Relaxed structures from a DFT study of these cases:
- the reaction hexyne → C6H10* (in which its C bonds to the surface's O; hexyne = 3-hexyne) on hydroxylated monoclinic ZrO2(-111), with 4.5 bridging OH per nm²
- the reaction O-H* + hexyne → O-(hexyne·H)* (hexyne = 3-hexyne) on hydroxylated monoclinic ZrO2(-111), with 4.5 bridging OH per nm²
- 3-hexyne adsorbed on hydroxylated monoclinic ZrO2(-111), with 4.5 bridging OH per nm²

They can include metastable forms and reference structures, such as a clean host or a free molecule. Learned potentials proposed many of the starting structures, and made any amorphous part.

A slab (C6H22O78Zr36), relaxed in r2SCAN+rVV10 with the first 45 atoms held:
142
Lattice="11.9703 0 0 -4.9808 11.1149 0 0 0 32.5" pbc="T T F"
H 0.136 2.003 6.001
H 6.455 5.707 6.001
H 0.808 9.414 6
H 7.439 2.71 6.131
H 1.79 6.416 6.131
H -3.862 10.115 6.135
O -0.314 2.757 6.399
O 6.005 6.461 6.4
O 0.357 10.167 6.4
O 7.946 3.331 6.665
O 2.297 7.037 6.664
O -3.355 10.739 6.665
O 10.665 0.424 7.316
O 5.014 4.129 7.315
O -0.636 7.834 7.316
O 4.15 0.677 7.63
O 8.146 0.699 7.563
Zr 9.684 2.355 7.648
O -1.501 4.382 7.631
O 2.496 4.404 7.561
Zr 4.033 6.059 7.648
O -3.154 8.109 7.562
O 4.819 8.087 7.63
Zr -1.617 9.764 7.648
Zr 3.741 2.632 8.046
Zr -1.91 6.337 8.046
Zr 4.411 10.042 8.046
Zr 6.226 0.108 8.101
Zr 0.575 3.813 8.1
Zr 6.894 7.518 8.101
O 1.75 2.014 8.175
O 8.07 5.719 8.178
O 2.42 9.424 8.178
Zr 0.501 0.4 8.405
Zr 6.821 4.106 8.405
Zr 1.17 7.811 8.405
O 5.89 2.14 8.743
O 0.24 5.845 8.743
O 6.559 9.55 8.743
O -0.659 2.231 9.026
O 5.661 5.936 9.027
O 0.01 9.641 9.027
O 8.57 3.07 9.241
O 2.919 6.775 9.241
O -2.731 10.48 9.24
O 3.796 3.013 9.987
O -1.853 6.717 9.989
O 4.467 10.423 9.989
O 6.685 0.195 10.317
O 1.034 3.901 10.317
O 7.356 7.606 10.319
O 0.241 0.315 10.546
O 6.561 4.02 10.546
O 0.912 7.725 10.546
Zr 5.561 2.03 10.844
Zr -0.088 5.735 10.844
Zr 6.231 9.441 10.847
O 4.245 0.463 11.01
O -1.404 4.169 11.012
O 4.917 7.874 11.014
Zr -0.285 2.34 11.169
Zr 6.038 6.044 11.17
Zr 0.387 9.749 11.17
Zr 8.618 3.559 11.265
Zr 2.969 7.262 11.263
Zr -2.682 10.966 11.262
O 9.741 1.728 11.42
O 4.091 5.431 11.421
O -1.558 9.135 11.419
Zr 8.425 0.16 11.586
Zr 2.773 3.864 11.585
Zr -2.876 7.568 11.588
O 1.773 1.876 11.884
O 8.096 5.58 11.886
O 2.448 9.285 11.885
O 7.301 1.994 12.111
O 1.652 5.702 12.113
O -3.997 9.405 12.115
O 4.535 2.878 12.439
O -1.108 6.583 12.443
O 5.209 10.299 12.441
O -0.228 2.832 13.198
O 6.091 6.531 13.195
O 0.45 10.25 13.193
O 8.995 3.661 13.399
O 3.347 7.371 13.398
O -2.311 11.075 13.393
O 8.097 0.05 13.692
O 2.44 3.754 13.688
O -3.205 7.454 13.691
Zr 1.526 1.78 14.024
Zr 7.841 5.491 14.035
Zr 2.197 9.192 14.026
O 6.586 3.878 14.243
O 0.273 0.176 14.282
Zr 7.763 2.086 14.327
Zr 2.119 5.791 14.329
O 0.941 7.589 14.264
Zr -3.533 9.49 14.33
Zr 4.599 3.264 14.376
Zr -1.045 6.963 14.38
Zr 5.267 10.671 14.383
O 9.837 1.521 14.802
Zr -1.351 3.537 14.786
O 4.181 5.218 14.792
Zr 4.979 7.248 14.784
O -1.457 8.93 14.758
O 6.497 8.896 14.813
Zr -0.679 10.959 14.78
O 5.842 1.493 14.872
O 0.197 5.197 14.876
O 3.323 1.768 15.116
O -2.322 5.463 15.119
O 3.989 9.181 15.131
O 6.7 6.262 15.748
O 0.392 2.564 15.771
O 1.052 9.972 15.768
O 8.631 3.137 16.04
O 3.004 6.845 16.038
O -2.606 10.548 16.027
H 0.903 3.209 16.272
H 1.559 10.607 16.284
H 1.942 0.186 16.445
H 8.16 3.88 16.432
H 7.151 6.821 16.405
H 2.547 7.6 16.425
H 6.686 10.717 16.787
H -1.266 8.227 17.029
H -2.6 6.074 17.436
H 5.296 8.669 17.401
C 6.177 10.601 17.747
H 5.208 11.102 17.702
H -0.368 6.963 17.914
C -1.218 7.648 17.955
C 8.256 7.694 18.13
C 7.246 8.358 18.1
C 6.008 9.122 18.103
C -2.517 6.867 18.189
H 11.769 0.004 18.487
H -1.043 8.363 18.759
H 5.542 9.033 19.09
H -2.481 6.366 19.162

A slab (C6H22O78Zr36), relaxed in r2SCAN+rVV10 with the first 45 atoms held:
142
Lattice="11.9703 0 0 -4.9808 11.1149 0 0 0 32.5" pbc="T T F"
H 0.136 2.003 6.001
H 6.455 5.707 6.001
H 0.808 9.414 6
H 7.439 2.71 6.131
H 1.79 6.416 6.131
H -3.862 10.115 6.135
O -0.314 2.757 6.399
O 6.005 6.461 6.4
O 0.357 10.167 6.4
O 7.946 3.331 6.665
O 2.297 7.037 6.664
O -3.355 10.739 6.665
O 10.665 0.424 7.316
O 5.014 4.129 7.315
O -0.636 7.834 7.316
O 4.15 0.677 7.63
O 8.146 0.699 7.563
Zr 9.684 2.355 7.648
O -1.501 4.382 7.631
O 2.496 4.404 7.561
Zr 4.033 6.059 7.648
O -3.154 8.109 7.562
O 4.819 8.087 7.63
Zr -1.617 9.764 7.648
Zr 3.741 2.632 8.046
Zr -1.91 6.337 8.046
Zr 4.411 10.042 8.046
Zr 6.226 0.108 8.101
Zr 0.575 3.813 8.1
Zr 6.894 7.518 8.101
O 1.75 2.014 8.175
O 8.07 5.719 8.178
O 2.42 9.424 8.178
Zr 0.501 0.4 8.405
Zr 6.821 4.106 8.405
Zr 1.17 7.811 8.405
O 5.89 2.14 8.743
O 0.24 5.845 8.743
O 6.559 9.55 8.743
O -0.659 2.231 9.026
O 5.661 5.936 9.027
O 0.01 9.641 9.027
O 8.57 3.07 9.241
O 2.919 6.775 9.241
O -2.731 10.48 9.24
O 3.797 3.015 9.986
O -1.854 6.72 9.988
O 4.466 10.42 9.99
O 6.686 0.194 10.318
O 1.033 3.901 10.315
O 7.356 7.607 10.319
O 0.242 0.314 10.545
O 6.561 4.019 10.545
O 0.91 7.727 10.546
Zr 5.563 2.03 10.843
Zr -0.09 5.735 10.843
Zr 6.231 9.44 10.844
O 4.246 0.464 11.011
O -1.405 4.168 11.013
O 4.915 7.875 11.012
Zr -0.285 2.34 11.168
Zr 6.036 6.045 11.169
Zr 0.388 9.751 11.173
Zr 8.618 3.553 11.263
Zr 2.967 7.265 11.264
Zr -2.681 10.969 11.261
O 9.742 1.723 11.419
O 4.091 5.434 11.421
O -1.557 9.137 11.425
Zr 8.424 0.156 11.589
Zr 2.773 3.867 11.58
Zr -2.875 7.568 11.588
O 1.774 1.877 11.881
O 8.096 5.577 11.884
O 2.444 9.285 11.891
O 7.301 1.992 12.113
O 1.65 5.7 12.107
O -3.996 9.407 12.115
O 4.535 2.886 12.431
O -1.114 6.581 12.442
O 5.218 10.292 12.444
O -0.229 2.831 13.197
O 6.096 6.546 13.193
O 0.457 10.263 13.199
O 8.992 3.652 13.397
O 3.341 7.369 13.4
O -2.307 11.084 13.397
O 8.106 0.047 13.69
O 2.444 3.756 13.684
O -3.213 7.453 13.69
Zr 1.525 1.786 14.023
Zr 7.849 5.481 14.022
Zr 2.195 9.193 14.043
O 0.275 0.179 14.274
Zr 7.76 2.079 14.335
O 6.589 3.887 14.265
Zr 2.115 5.789 14.325
O 0.937 7.575 14.25
Zr -3.529 9.496 14.322
Zr 4.597 3.263 14.368
Zr -1.05 6.964 14.38
Zr 5.275 10.671 14.382
O 5.822 1.504 14.81
O 9.843 1.513 14.808
Zr -1.353 3.535 14.786
O 4.194 5.226 14.782
Zr 4.973 7.239 14.781
O -1.472 8.928 14.758
Zr -0.675 10.971 14.776
O 0.198 5.186 14.868
O 6.523 8.903 14.885
O 3.314 1.776 15.126
O -2.324 5.463 15.115
O 4.005 9.163 15.115
O 1.048 10.001 15.719
O 0.39 2.566 15.772
O 6.718 6.272 15.768
O 8.647 3.143 16.035
O 2.993 6.821 16.043
O -2.616 10.537 16.044
H 7.225 6.939 16.243
H 0.905 3.214 16.265
H 1.919 0.18 16.439
H 8.189 3.899 16.419
H 2.551 7.519 16.543
H 1.106 9.599 16.599
H 7.633 0.311 16.985
H -0.02 6.632 17.012
H -1.022 8.117 17.036
H 4.097 9.425 17.502
C -0.682 7.257 17.62
H 9.174 0.774 17.721
C 8.231 0.254 17.896
H -1.553 6.657 17.888
C 3.495 9.906 18.28
C 2.271 9.138 18.457
C 1.253 8.504 18.617
H 7.69 0.781 18.682
C 0.051 7.726 18.882
H 4.073 9.851 19.209
H 0.329 6.857 19.487
H -0.629 8.324 19.496

A slab (C6H22O78Zr36), relaxed in r2SCAN+rVV10 with the first 45 atoms held:
142
Lattice="11.9703 0 0 -4.9808 11.1149 0 0 0 32.5" pbc="T T F"
H 0.136 2.003 6.001
H 6.455 5.707 6.001
H 0.808 9.414 6
H 7.439 2.71 6.131
H 1.79 6.416 6.131
H -3.862 10.115 6.135
O -0.314 2.757 6.399
O 6.005 6.461 6.4
O 0.357 10.167 6.4
O 7.946 3.331 6.665
O 2.297 7.037 6.664
O -3.355 10.739 6.665
O 10.665 0.424 7.316
O 5.014 4.129 7.315
O -0.636 7.834 7.316
O 4.15 0.677 7.63
O 8.146 0.699 7.563
Zr 9.684 2.355 7.648
O -1.501 4.382 7.631
O 2.496 4.404 7.561
Zr 4.033 6.059 7.648
O -3.154 8.109 7.562
O 4.819 8.087 7.63
Zr -1.617 9.764 7.648
Zr 3.741 2.632 8.046
Zr -1.91 6.337 8.046
Zr 4.411 10.042 8.046
Zr 6.226 0.108 8.101
Zr 0.575 3.813 8.1
Zr 6.894 7.518 8.101
O 1.75 2.014 8.175
O 8.07 5.719 8.178
O 2.42 9.424 8.178
Zr 0.501 0.4 8.405
Zr 6.821 4.106 8.405
Zr 1.17 7.811 8.405
O 5.89 2.14 8.743
O 0.24 5.845 8.743
O 6.559 9.55 8.743
O -0.659 2.231 9.026
O 5.661 5.936 9.027
O 0.01 9.641 9.027
O 8.57 3.07 9.241
O 2.919 6.775 9.241
O -2.731 10.48 9.24
O 3.803 3.044 9.966
O -1.851 6.717 9.993
O 4.472 10.434 9.994
O 6.687 0.178 10.304
O 1.021 3.91 10.309
O 7.361 7.6 10.324
O 0.24 0.309 10.545
O 6.566 4.024 10.547
O 0.92 7.74 10.547
Zr 5.564 2.026 10.834
Zr -0.096 5.739 10.846
Zr 6.231 9.441 10.85
O 4.245 0.457 10.983
O 4.916 7.878 10.996
O -1.408 4.169 11.053
Zr -0.276 2.338 11.166
Zr 6.043 6.038 11.176
Zr 0.392 9.757 11.167
Zr -2.675 10.963 11.245
Zr 8.612 3.537 11.291
Zr 2.973 7.28 11.256
O 9.753 1.729 11.444
O 4.096 5.444 11.435
O -1.554 9.13 11.422
Zr 2.769 3.878 11.549
Zr 8.433 0.17 11.596
Zr -2.873 7.564 11.59
O 1.794 1.878 11.838
O 8.119 5.565 11.901
O 2.457 9.313 11.907
O 7.299 1.969 12.052
O 1.647 5.722 12.097
O -3.99 9.399 12.116
O 4.47 2.84 12.394
O -1.103 6.591 12.458
O 5.227 10.293 12.463
O -0.2 2.784 13.188
O 6.108 6.597 13.18
O 0.459 10.281 13.192
O 3.34 7.387 13.385
O -2.294 11.067 13.377
O 8.989 3.621 13.532
O 8.19 0.132 13.74
O 2.448 3.788 13.656
O -3.196 7.45 13.702
O 6.492 3.928 13.95
Zr 1.549 1.776 13.975
Zr 7.829 5.47 14.027
Zr 2.188 9.229 14.031
O 0.286 0.171 14.256
Zr 4.549 3.304 14.313
Zr 2.136 5.834 14.3
O 0.937 7.639 14.267
Zr -3.52 9.498 14.31
Zr 7.636 2.123 14.392
Zr -1.064 6.988 14.393
Zr 5.3 10.651 14.41
O 5.744 1.543 14.774
Zr -1.202 3.641 14.817
O 4.177 5.258 14.781
Zr 4.976 7.263 14.769
O -1.458 8.942 14.797
O 6.512 8.909 14.845
Zr -0.694 10.987 14.781
O 0.209 5.266 14.863
O 10.02 1.583 15.07
O 3.303 1.783 15.102
O 4.003 9.173 15.099
O -2.345 5.467 15.185
O 0.6 2.668 15.691
O 6.691 6.261 15.742
O 1.088 10.081 15.759
O 2.994 6.867 16.025
O -2.648 10.569 16.022
H 1.167 3.217 16.24
O 7.681 3.429 16.243
H 1.613 10.761 16.202
H 7.213 6.82 16.326
H 1.89 0.226 16.391
C 9.753 2.179 16.428
H 2.536 7.615 16.424
H 8.346 4.109 16.453
C 8.265 2.095 16.603
H 6.375 10.759 16.635
H 4.658 10.628 17.136
C 5.631 11.067 17.381
C 10.566 1.476 17.506
H -0.378 1.84 17.522
H 6.563 1.443 17.708
C 7.621 1.663 17.901
H 8.072 0.719 18.222
H 5.967 10.588 18.304
H 10.126 1.744 18.467
H 7.132 3.591 18.756
C 7.675 2.689 19.04
H 8.698 2.981 19.287
H 7.212 2.292 19.945

A slab (C6H22O78Zr36), relaxed in r2SCAN+rVV10 with the first 45 atoms held:
142
Lattice="11.9703 0 0 -4.9808 11.1149 0 0 0 32.5" pbc="T T F"
H 0.136 2.003 6.001
H 6.455 5.707 6.001
H 0.808 9.414 6
H 7.439 2.71 6.131
H 1.79 6.416 6.131
H -3.862 10.115 6.135
O -0.314 2.757 6.399
O 6.005 6.461 6.4
O 0.357 10.167 6.4
O 7.946 3.331 6.665
O 2.297 7.037 6.664
O -3.355 10.739 6.665
O 10.665 0.424 7.316
O 5.014 4.129 7.315
O -0.636 7.834 7.316
O 4.15 0.677 7.63
O 8.146 0.699 7.563
Zr 9.684 2.355 7.648
O -1.501 4.382 7.631
O 2.496 4.404 7.561
Zr 4.033 6.059 7.648
O -3.154 8.109 7.562
O 4.819 8.087 7.63
Zr -1.617 9.764 7.648
Zr 3.741 2.632 8.046
Zr -1.91 6.337 8.046
Zr 4.411 10.042 8.046
Zr 6.226 0.108 8.101
Zr 0.575 3.813 8.1
Zr 6.894 7.518 8.101
O 1.75 2.014 8.175
O 8.07 5.719 8.178
O 2.42 9.424 8.178
Zr 0.501 0.4 8.405
Zr 6.821 4.106 8.405
Zr 1.17 7.811 8.405
O 5.89 2.14 8.743
O 0.24 5.845 8.743
O 6.559 9.55 8.743
O -0.659 2.231 9.026
O 5.661 5.936 9.027
O 0.01 9.641 9.027
O 8.57 3.07 9.241
O 2.919 6.775 9.241
O -2.731 10.48 9.24
O 3.789 3.015 9.971
O -1.868 6.678 9.998
O 4.469 10.416 9.99
O 6.68 0.178 10.31
O 1.013 3.905 10.312
O 7.361 7.579 10.335
O 0.241 0.309 10.545
O 6.573 4.029 10.54
O 0.915 7.729 10.543
Zr 5.559 2.03 10.841
Zr -0.096 5.735 10.843
Zr 6.236 9.435 10.846
O 4.251 0.466 11.047
O 4.929 7.873 11.033
O -1.398 4.161 11.122
Zr -0.272 2.33 11.183
Zr 6.041 6.027 11.183
Zr 0.389 9.742 11.165
Zr -2.682 10.96 11.249
Zr 8.616 3.517 11.293
Zr 2.973 7.275 11.256
O 9.749 1.716 11.419
O 4.081 5.458 11.391
O -1.578 9.125 11.386
Zr 8.425 0.162 11.581
Zr 2.772 3.886 11.556
Zr -2.878 7.559 11.601
O 1.794 1.878 11.854
O 2.463 9.298 11.897
O 8.113 5.514 11.963
O 7.299 1.991 12.058
O 1.643 5.716 12.107
O -4.001 9.403 12.116
O 4.548 2.996 12.375
O -1.086 6.632 12.441
O 5.232 10.294 12.442
O -0.251 2.683 13.231
O 6.084 6.472 13.218
O 0.41 10.107 13.183
O 3.323 7.358 13.395
O -2.323 11.06 13.387
O 8.951 3.523 13.623
O 2.436 3.753 13.647
O 8.182 0.085 13.692
O -3.222 7.457 13.691
Zr 1.536 1.761 14.004
Zr 2.164 9.204 14.034
Zr 7.82 5.436 14.091
O 0.262 0.146 14.319
O 5.646 1.406 14.317
Zr 4.542 3.245 14.331
Zr 2.146 5.804 14.312
Zr -3.53 9.488 14.326
Zr 7.593 1.988 14.445
Zr -1.062 7.01 14.374
O 0.957 7.607 14.374
Zr 5.301 10.576 14.392
O 6.558 3.842 14.463
Zr -1.214 3.713 14.815
O 0.182 5.249 14.809
O 4.162 5.223 14.765
Zr 4.955 7.215 14.803
O -1.479 8.934 14.803
O 6.492 8.876 14.842
Zr -0.696 10.961 14.765
O 3.312 1.775 15.149
O -2.335 5.523 15.117
O 3.994 9.135 15.106
O 9.793 1.366 15.307
O 0.59 2.657 15.654
O 1.103 10.155 15.727
O 6.69 6.291 15.786
O -2.655 10.548 16.034
O 3.037 6.819 16.052
H 1.577 10.902 16.155
H 1.878 0.197 16.414
O 7.186 1.548 16.381
H 7.204 6.873 16.355
H 2.589 7.579 16.442
H 0.983 2.936 16.482
C 10.032 1.731 16.645
C 10.023 3.049 16.868
H 7.848 1.823 17.027
H 6.127 11.064 17.026
H 3.656 10.412 17.208
C 10.372 0.583 17.552
H -0.05 4.896 17.639
C 4.224 10.832 18.038
C 10.222 3.659 18.224
H 9.514 4.487 18.344
H 10.91 0.981 18.416
C -0.334 4.208 18.44
H 0.4 3.397 18.469
H 4.598 10.003 18.642
H 8.521 0.303 18.655
H 9.991 2.947 19.029
H -0.256 4.747 19.386

A slab (C6H22O78Zr36), relaxed in r2SCAN+rVV10 with the first 45 atoms held:
142
Lattice="11.9703 0 0 -4.9808 11.1149 0 0 0 32.5" pbc="T T F"
H 0.136 2.003 6.001
H 6.455 5.707 6.001
H 0.808 9.414 6
H 7.439 2.71 6.131
H 1.79 6.416 6.131
H -3.862 10.115 6.135
O -0.314 2.757 6.399
O 6.005 6.461 6.4
O 0.357 10.167 6.4
O 7.946 3.331 6.665
O 2.297 7.037 6.664
O -3.355 10.739 6.665
O 10.665 0.424 7.316
O 5.014 4.129 7.315
O -0.636 7.834 7.316
O 4.15 0.677 7.63
O 8.146 0.699 7.563
Zr 9.684 2.355 7.648
O -1.501 4.382 7.631
O 2.496 4.404 7.561
Zr 4.033 6.059 7.648
O -3.154 8.109 7.562
O 4.819 8.087 7.63
Zr -1.617 9.764 7.648
Zr 3.741 2.632 8.046
Zr -1.91 6.337 8.046
Zr 4.411 10.042 8.046
Zr 6.226 0.108 8.101
Zr 0.575 3.813 8.1
Zr 6.894 7.518 8.101
O 1.75 2.014 8.175
O 8.07 5.719 8.178
O 2.42 9.424 8.178
Zr 0.501 0.4 8.405
Zr 6.821 4.106 8.405
Zr 1.17 7.811 8.405
O 5.89 2.14 8.743
O 0.24 5.845 8.743
O 6.559 9.55 8.743
O -0.659 2.231 9.026
O 5.661 5.936 9.027
O 0.01 9.641 9.027
O 8.57 3.07 9.241
O 2.919 6.775 9.241
O -2.731 10.48 9.24
O 3.796 3.012 9.988
O -1.854 6.717 9.988
O 4.466 10.423 9.988
O 6.685 0.195 10.317
O 1.035 3.9 10.318
O 7.354 7.606 10.318
O 0.241 0.315 10.545
O 6.561 4.02 10.546
O 0.911 7.725 10.546
Zr 5.561 2.03 10.843
Zr -0.088 5.735 10.843
Zr 6.231 9.441 10.847
O 4.246 0.463 11.014
O -1.403 4.169 11.013
O 4.917 7.874 11.016
Zr -0.284 2.34 11.169
Zr 6.038 6.043 11.169
Zr 0.386 9.749 11.17
Zr 8.618 3.559 11.264
Zr 2.969 7.261 11.262
Zr -2.682 10.964 11.263
O 9.741 1.728 11.419
O 4.091 5.43 11.419
O -1.559 9.135 11.418
Zr 8.425 0.16 11.585
Zr 2.773 3.864 11.586
Zr -2.878 7.569 11.586
O 1.775 1.873 11.887
O 8.096 5.581 11.886
O 2.447 9.285 11.885
O 7.301 1.994 12.111
O 1.652 5.701 12.113
O -3.999 9.405 12.115
O 4.538 2.881 12.439
O -1.108 6.587 12.438
O 5.21 10.302 12.439
O -0.227 2.831 13.198
O 6.091 6.528 13.195
O 0.443 10.241 13.196
O 8.994 3.66 13.396
O 3.345 7.367 13.397
O -2.311 11.065 13.397
O 8.094 0.049 13.692
O 2.442 3.754 13.689
O -3.201 7.459 13.689
Zr 1.526 1.778 14.026
Zr 7.843 5.49 14.032
Zr 2.195 9.19 14.023
O 0.272 0.176 14.291
Zr 7.765 2.086 14.325
O 6.589 3.879 14.252
Zr 2.12 5.79 14.33
O 0.941 7.587 14.265
Zr -3.535 9.49 14.34
Zr 4.601 3.263 14.376
Zr -1.047 6.961 14.375
Zr 5.265 10.67 14.382
O 9.836 1.521 14.795
Zr -1.351 3.537 14.786
O 4.185 5.218 14.795
Zr 4.98 7.246 14.782
O -1.458 8.919 14.798
O 6.495 8.894 14.801
Zr -0.68 10.957 14.785
O 5.843 1.49 14.872
O 0.196 5.197 14.875
O 3.325 1.769 15.112
O -2.323 5.464 15.11
O 3.987 9.176 15.125
O 0.393 2.566 15.771
O 6.714 6.275 15.756
O 1.059 9.976 15.771
O 8.641 3.138 16.038
O 3.003 6.843 16.038
O -2.605 10.565 16.028
H 0.901 3.215 16.269
H 1.569 10.626 16.266
H 1.935 0.202 16.439
H 8.176 3.885 16.432
H 7.194 6.846 16.377
H 2.545 7.6 16.421
H 6.421 10.773 16.795
H -1.655 8.185 17.153
H 5.288 8.502 17.289
H -2.313 5.759 17.569
H 4.809 10.874 17.563
C 5.841 10.544 17.695
C -3.544 8.208 18.023
C 7.263 8.535 18.012
C 5.903 9.047 18.014
C -2.133 7.86 18.086
H -0.804 6.178 18.389
C -1.878 6.374 18.357
H 11.267 0.021 18.495
H -1.668 8.465 18.871
H 5.44 8.856 18.988
H -2.312 6.074 19.311

A slab (C6H22O78Zr36), relaxed in r2SCAN+rVV10 with the first 45 atoms held:
142
Lattice="11.9703 0 0 -4.9808 11.1149 0 0 0 32.5" pbc="T T F"
H 0.136 2.003 6.001
H 6.455 5.707 6.001
H 0.808 9.414 6
H 7.439 2.71 6.131
H 1.79 6.416 6.131
H -3.862 10.115 6.135
O -0.314 2.757 6.399
O 6.005 6.461 6.4
O 0.357 10.167 6.4
O 7.946 3.331 6.665
O 2.297 7.037 6.664
O -3.355 10.739 6.665
O 10.665 0.424 7.316
O 5.014 4.129 7.315
O -0.636 7.834 7.316
O 4.15 0.677 7.63
O 8.146 0.699 7.563
Zr 9.684 2.355 7.648
O -1.501 4.382 7.631
O 2.496 4.404 7.561
Zr 4.033 6.059 7.648
O -3.154 8.109 7.562
O 4.819 8.087 7.63
Zr -1.617 9.764 7.648
Zr 3.741 2.632 8.046
Zr -1.91 6.337 8.046
Zr 4.411 10.042 8.046
Zr 6.226 0.108 8.101
Zr 0.575 3.813 8.1
Zr 6.894 7.518 8.101
O 1.75 2.014 8.175
O 8.07 5.719 8.178
O 2.42 9.424 8.178
Zr 0.501 0.4 8.405
Zr 6.821 4.106 8.405
Zr 1.17 7.811 8.405
O 5.89 2.14 8.743
O 0.24 5.845 8.743
O 6.559 9.55 8.743
O -0.659 2.231 9.026
O 5.661 5.936 9.027
O 0.01 9.641 9.027
O 8.57 3.07 9.241
O 2.919 6.775 9.241
O -2.731 10.48 9.24
O 3.798 3.011 9.987
O -1.852 6.721 9.985
O 4.466 10.423 9.996
O 6.691 0.196 10.324
O 1.036 3.899 10.314
O 7.35 7.61 10.319
O 0.241 0.317 10.545
O 6.561 4.017 10.546
O 0.912 7.726 10.546
Zr 5.566 2.029 10.844
Zr -0.088 5.734 10.842
Zr 6.221 9.448 10.857
O 4.247 0.464 11.005
O -1.404 4.169 11.005
O 4.913 7.875 11.017
Zr -0.283 2.34 11.168
Zr 6.036 6.045 11.167
Zr 0.388 9.753 11.17
Zr 8.62 3.558 11.259
Zr 2.967 7.259 11.263
Zr -2.68 10.97 11.257
O 9.742 1.728 11.42
O 4.091 5.428 11.415
O -1.558 9.138 11.419
Zr 8.435 0.156 11.605
Zr 2.774 3.862 11.583
Zr -2.877 7.571 11.576
O 1.775 1.876 11.883
O 8.096 5.582 11.873
O 2.448 9.284 11.891
O 7.306 1.993 12.12
O 1.649 5.694 12.109
O -3.997 9.41 12.108
O 4.538 2.875 12.44
O -1.113 6.583 12.435
O 5.216 10.3 12.472
O -0.222 2.843 13.192
O 6.092 6.532 13.192
O 0.441 10.253 13.195
O 8.997 3.674 13.389
O 3.34 7.349 13.391
O -2.306 11.076 13.39
O 8.092 0.05 13.713
O 2.446 3.754 13.689
O -3.208 7.458 13.676
Zr 1.523 1.782 14.023
Zr 7.849 5.487 14.014
Zr 2.192 9.186 14.021
O 6.587 3.883 14.242
O 0.936 7.584 14.248
O 0.269 0.178 14.268
Zr 7.764 2.092 14.321
Zr 2.115 5.786 14.327
Zr -3.536 9.496 14.304
Zr 4.601 3.26 14.377
Zr -1.051 6.969 14.37
Zr 5.274 10.671 14.439
O 9.837 1.539 14.786
Zr -1.348 3.551 14.779
O 4.189 5.215 14.802
Zr 4.969 7.241 14.78
O -1.473 8.926 14.787
O 6.518 8.883 14.841
Zr -0.685 10.953 14.784
O 5.845 1.496 14.882
O 0.191 5.2 14.867
O 3.322 1.764 15.116
O -2.326 5.481 15.114
O 3.984 9.147 15.092
O 0.391 2.571 15.761
O 6.715 6.256 15.762
O 1.03 9.948 15.764
O 8.645 3.181 16.023
O 2.996 6.836 16.035
O -2.649 10.553 16.024
H 0.902 3.2 16.282
H 7.228 6.883 16.283
H 1.522 10.556 16.325
H 1.869 0.192 16.409
H 8.196 3.948 16.396
H 2.547 7.595 16.425
H 8.195 0.262 16.569
H 7.619 9.064 17.198
C 8.651 0.41 17.559
H 8.828 1.485 17.62
C 4.932 10.807 17.603
C 5.94 10.164 17.776
C 7.065 9.308 18.109
H 5.913 7.462 18.206
H 2.474 9.994 18.54
H 6.739 0.502 18.575
C 2.694 11.058 18.642
H -4.197 9.859 18.736
C 6.616 8.027 18.821
H 7.475 7.39 19.04
H 8.098 0.105 19.633
H 6.115 8.264 19.761
